Relaxed structures from a DFT study of Rh on Ta's site in Ta2O5 (C2/c)

They can include metastable forms and reference structures, such as a clean host or a free molecule. Learned potentials proposed many of the starting structures, and made any amorphous part.

A periodic cell (O50RhTa19, charge -4), relaxed in DD-RSH-CAM:
70
Lattice="6.4114 -7.3006 0.0282 -7.7548 -2.4335 5.341 -5.068 -7.3006 -5.3974" pbc="T T T"
Ta -0.659 -13.448 -4.158
O -5.404 -6.756 -4.027
Ta -3.642 -11.033 -3.882
Rh -3.557 -6.041 -3.778
O -1.762 -14.934 -3.375
O -1.807 -10.08 -3.373
O 2.058 -11.803 -2.79
O -4.291 -9.498 -2.779
O -7.182 -9.985 -2.655
O -0.778 -12.416 -2.6
O -0.871 -7.533 -2.628
O -3.272 -11.839 -2.048
O 3.118 -9.385 -2.017
O -3.34 -6.945 -1.928
Ta -1.439 -10.981 -1.497
Ta -7.855 -8.517 -1.531
Ta -1.452 -6.159 -1.538
O -6.057 -12.685 -1.395
O -6.087 -7.844 -1.368
Ta 2.117 -10.944 -1.255
O 0.309 -10.272 -1.315
O 0.344 -5.43 -1.348
Ta -4.311 -8.507 -1.241
Ta 2.114 -6.058 -1.208
Ta -4.34 -13.518 -1.144
O -8.808 -11.922 -0.877
O -2.421 -14.276 -0.688
O -2.457 -9.411 -0.7
O -2.475 -4.513 -0.697
O 3.985 -6.952 -0.647
O -4.971 -14.855 -0.142
O -4.945 -9.964 -0.083
O 1.492 -7.563 -0.091
O -4.95 -5.102 -0.11
O -7.886 -9.497 0.006
O 1.497 -2.712 -0.038
O -7.865 -14.354 0.061
O -1.475 -11.913 0.083
O -1.444 -7.046 0.08
O -1.465 -2.185 0.066
O -3.957 -12.501 0.651
O -10.428 -9.976 0.667
O -3.93 -7.641 0.664
O 2.424 -5.196 0.668
O -3.952 -2.746 0.695
Ta -8.731 -10.967 1.034
Ta -2.163 -8.526 1.174
Ta -8.529 -6.088 1.203
Ta -2.138 -3.657 1.172
O -6.774 -11.572 1.283
O -0.346 -9.173 1.312
O -6.758 -6.761 1.312
O -0.353 -4.332 1.322
Ta -5.062 -10.991 1.457
Ta 1.414 -8.523 1.476
Ta -5.011 -5.983 1.498
O -3.09 -10.049 2.016
O -9.508 -7.571 1.979
O -3.078 -5.216 1.964
O -5.612 -9.483 2.587
O 0.812 -7.055 2.582
O -5.597 -4.62 2.571
O -8.525 -5.103 2.741
O -2.106 -7.581 2.756
O -4.614 -7.002 3.331
O -4.599 -2.093 3.32
Ta -2.709 -10.901 3.889
Ta -2.71 -6.124 3.889
O -0.997 -10.303 4.069
Ta -5.509 -3.633 4.325

A periodic cell (O50RhTa19, charge +3, net moment 3 μB), relaxed in HSE06:
70
Lattice="6.4114 -7.3006 0.0282 -7.7548 -2.4335 5.341 -5.068 -7.3006 -5.3974" pbc="T T T"
Ta -0.89 -13.315 -4.16
Ta -3.653 -10.875 -3.981
O -5.306 -6.746 -3.901
Rh -3.544 -6.02 -3.835
O -1.781 -14.927 -3.364
O -1.769 -10.076 -3.381
O -4.255 -9.412 -2.854
O 2.125 -11.897 -2.787
O -0.753 -12.422 -2.584
O -7.196 -9.999 -2.573
O -0.936 -7.557 -2.571
O -3.278 -11.798 -2.079
O -3.272 -6.929 -2.089
O 3.142 -9.396 -2.004
Ta -7.884 -8.51 -1.504
Ta -1.392 -10.889 -1.448
Ta -1.334 -6.008 -1.416
Ta -4.214 -13.26 -1.344
O -6.049 -12.737 -1.347
O 0.357 -10.234 -1.318
O -6.111 -7.851 -1.316
Ta 2.173 -6.093 -1.308
O 0.4 -5.342 -1.338
Ta 2.135 -10.958 -1.214
Ta -4.408 -8.692 -1.15
O -2.553 -14.283 -0.691
O -8.881 -11.823 -0.704
O -2.473 -9.4 -0.707
O 3.969 -6.957 -0.683
O -2.433 -4.524 -0.692
O -5.024 -10.151 -0.193
O -4.934 -5.171 -0.183
O 1.467 -7.534 -0.134
O 1.47 -2.606 -0.128
O -5.031 -14.924 0.001
O -7.809 -14.364 0.071
O -1.495 -11.924 0.069
O -8.045 -9.467 0.102
O -1.454 -7.028 0.102
O -1.441 -2.148 0.124
O -3.993 -12.572 0.645
O -10.41 -9.987 0.614
O -3.969 -7.679 0.593
O -3.945 -2.771 0.645
O 2.485 -5.174 0.698
Ta -8.466 -11.017 1.217
Ta -2.087 -8.524 1.22
Ta -8.502 -6.092 1.194
Ta -2.118 -3.654 1.248
O -0.33 -9.225 1.314
O -6.743 -6.799 1.286
O -0.329 -4.32 1.338
O -6.734 -11.662 1.38
Ta 1.434 -8.514 1.406
Ta -4.962 -6.13 1.381
Ta -4.915 -11.036 1.497
O -3.148 -10.08 1.961
O -9.549 -7.629 1.976
O -3.133 -5.197 1.988
O -5.668 -4.611 2.444
O -5.655 -9.468 2.48
O 0.774 -7.064 2.598
O -8.528 -5.117 2.747
O -2.134 -7.558 2.773
O -4.613 -6.96 3.317
O -4.636 -2.104 3.31
Ta -2.737 -10.939 3.93
Ta -2.76 -6.072 3.905
O -0.985 -10.223 4.034
Ta -5.628 -3.656 3.971

A periodic cell (O50RhTa19, charge -4), relaxed in HSE06:
70
Lattice="6.4114 -7.3006 0.0282 -7.7548 -2.4335 5.341 -5.068 -7.3006 -5.3974" pbc="T T T"
Ta -0.658 -13.455 -4.153
O -5.401 -6.786 -4.029
Ta -3.648 -11.042 -3.887
Rh -3.563 -6.047 -3.777
O -1.767 -14.943 -3.382
O -1.806 -10.087 -3.383
O 2.041 -11.787 -2.807
O -4.305 -9.489 -2.798
O -0.763 -12.426 -2.584
O -7.17 -9.995 -2.639
O -0.857 -7.544 -2.619
O -3.272 -11.834 -2.038
O 3.122 -9.373 -2.007
O -3.34 -6.939 -1.918
Ta -1.433 -10.979 -1.49
Ta -7.849 -8.512 -1.525
Ta -1.448 -6.152 -1.532
O -6.054 -12.65 -1.394
O -6.089 -7.811 -1.368
O 0.341 -5.396 -1.35
Ta 2.112 -10.935 -1.26
O 0.307 -10.237 -1.316
Ta -4.345 -13.512 -1.151
Ta -4.32 -8.505 -1.245
Ta 2.106 -6.053 -1.218
O -8.808 -11.911 -0.883
O -2.422 -14.267 -0.694
O -2.459 -9.404 -0.711
O 3.981 -6.943 -0.656
O -2.475 -4.506 -0.706
O -4.98 -14.866 -0.153
O -4.961 -9.976 -0.099
O 1.476 -7.572 -0.112
O -4.964 -5.111 -0.128
O 1.481 -2.722 -0.056
O -7.87 -9.488 0.026
O -7.849 -14.345 0.08
O -1.458 -11.902 0.103
O -1.43 -7.037 0.095
O -1.449 -2.175 0.085
O -3.953 -12.508 0.659
O -10.423 -9.988 0.675
O -3.933 -7.647 0.671
O 2.427 -5.205 0.674
O -3.952 -2.753 0.705
Ta -8.72 -10.975 1.035
Ta -2.16 -8.529 1.177
Ta -8.518 -6.09 1.21
Ta -2.132 -3.663 1.176
O -6.777 -11.605 1.285
O -0.349 -9.207 1.311
O -6.755 -6.794 1.313
O -0.355 -4.367 1.322
Ta -5.065 -11 1.453
Ta 1.406 -8.527 1.466
Ta -5.017 -5.986 1.49
O -3.092 -10.058 2.008
O -9.509 -7.576 1.97
O -3.08 -5.226 1.959
O -5.629 -9.474 2.566
O 0.796 -7.046 2.564
O -5.611 -4.61 2.561
O -2.088 -7.593 2.773
O -8.507 -5.111 2.761
O -4.609 -6.992 3.339
O -4.602 -2.089 3.33
Ta -2.706 -10.895 3.896
Ta -2.698 -6.123 3.895
O -0.993 -10.268 4.066
Ta -5.52 -3.627 4.323

A periodic cell (O50RhTa19, charge -4), relaxed in DD-RSH-CAM:
70
Lattice="6.4114 -7.3006 0.0282 -7.7548 -2.4335 5.341 -5.068 -7.3006 -5.3974" pbc="T T T"
Ta -0.663 -13.448 -4.16
O -5.423 -6.785 -4.042
Ta -3.634 -11.018 -3.907
Rh -3.542 -6.066 -3.806
O -1.775 -14.946 -3.368
O -1.801 -10.074 -3.388
O 2.078 -11.735 -2.839
O -4.282 -9.484 -2.796
O -0.779 -12.426 -2.59
O -7.187 -9.987 -2.63
O -0.841 -7.545 -2.62
O -3.28 -11.833 -2.045
O 3.139 -9.369 -1.988
O -3.315 -6.954 -1.939
Ta -1.459 -11 -1.491
Ta -7.853 -8.512 -1.504
Ta -1.482 -6.093 -1.508
O -6.085 -12.683 -1.39
O -6.086 -7.859 -1.357
Ta 2.09 -10.953 -1.262
O 0.297 -10.27 -1.335
Ta -4.287 -8.504 -1.256
O 0.331 -5.436 -1.348
Ta -4.363 -13.508 -1.153
Ta 2.109 -6.058 -1.209
O -8.856 -11.883 -0.799
O -2.421 -14.273 -0.682
O -2.466 -9.407 -0.693
O 3.98 -6.956 -0.657
O -2.449 -4.509 -0.693
O -4.963 -14.864 -0.17
O -4.942 -9.966 -0.093
O 1.484 -7.564 -0.097
O -4.937 -5.104 -0.117
O 1.465 -2.718 -0.067
O -7.868 -9.494 0.031
O -7.874 -14.349 0.062
O -1.463 -11.91 0.095
O -1.444 -7.049 0.08
O -1.459 -2.177 0.083
O -10.335 -10.107 0.588
O -3.949 -12.499 0.66
O -3.944 -7.623 0.675
O 2.426 -5.194 0.667
O -3.946 -2.743 0.698
Ta -8.62 -10.962 1.142
Ta -2.134 -8.515 1.186
Ta -8.534 -6.103 1.199
Ta -2.145 -3.65 1.201
O -6.755 -11.566 1.306
O -0.34 -9.173 1.334
O -6.746 -6.757 1.308
O -0.356 -4.315 1.332
Ta -4.997 -10.967 1.447
Ta 1.439 -8.512 1.475
Ta -4.987 -6.04 1.467
O -3.103 -10.048 1.998
O -9.475 -7.597 1.986
O -3.094 -5.2 1.979
O -5.609 -9.479 2.58
O 0.809 -7.049 2.577
O -5.599 -4.632 2.581
O -8.538 -5.112 2.743
O -2.134 -7.558 2.758
O -4.623 -6.992 3.34
O -4.62 -2.111 3.333
Ta -2.778 -10.937 3.893
Ta -2.763 -6.091 3.905
O -1.006 -10.311 4.016
Ta -5.61 -3.633 4.223
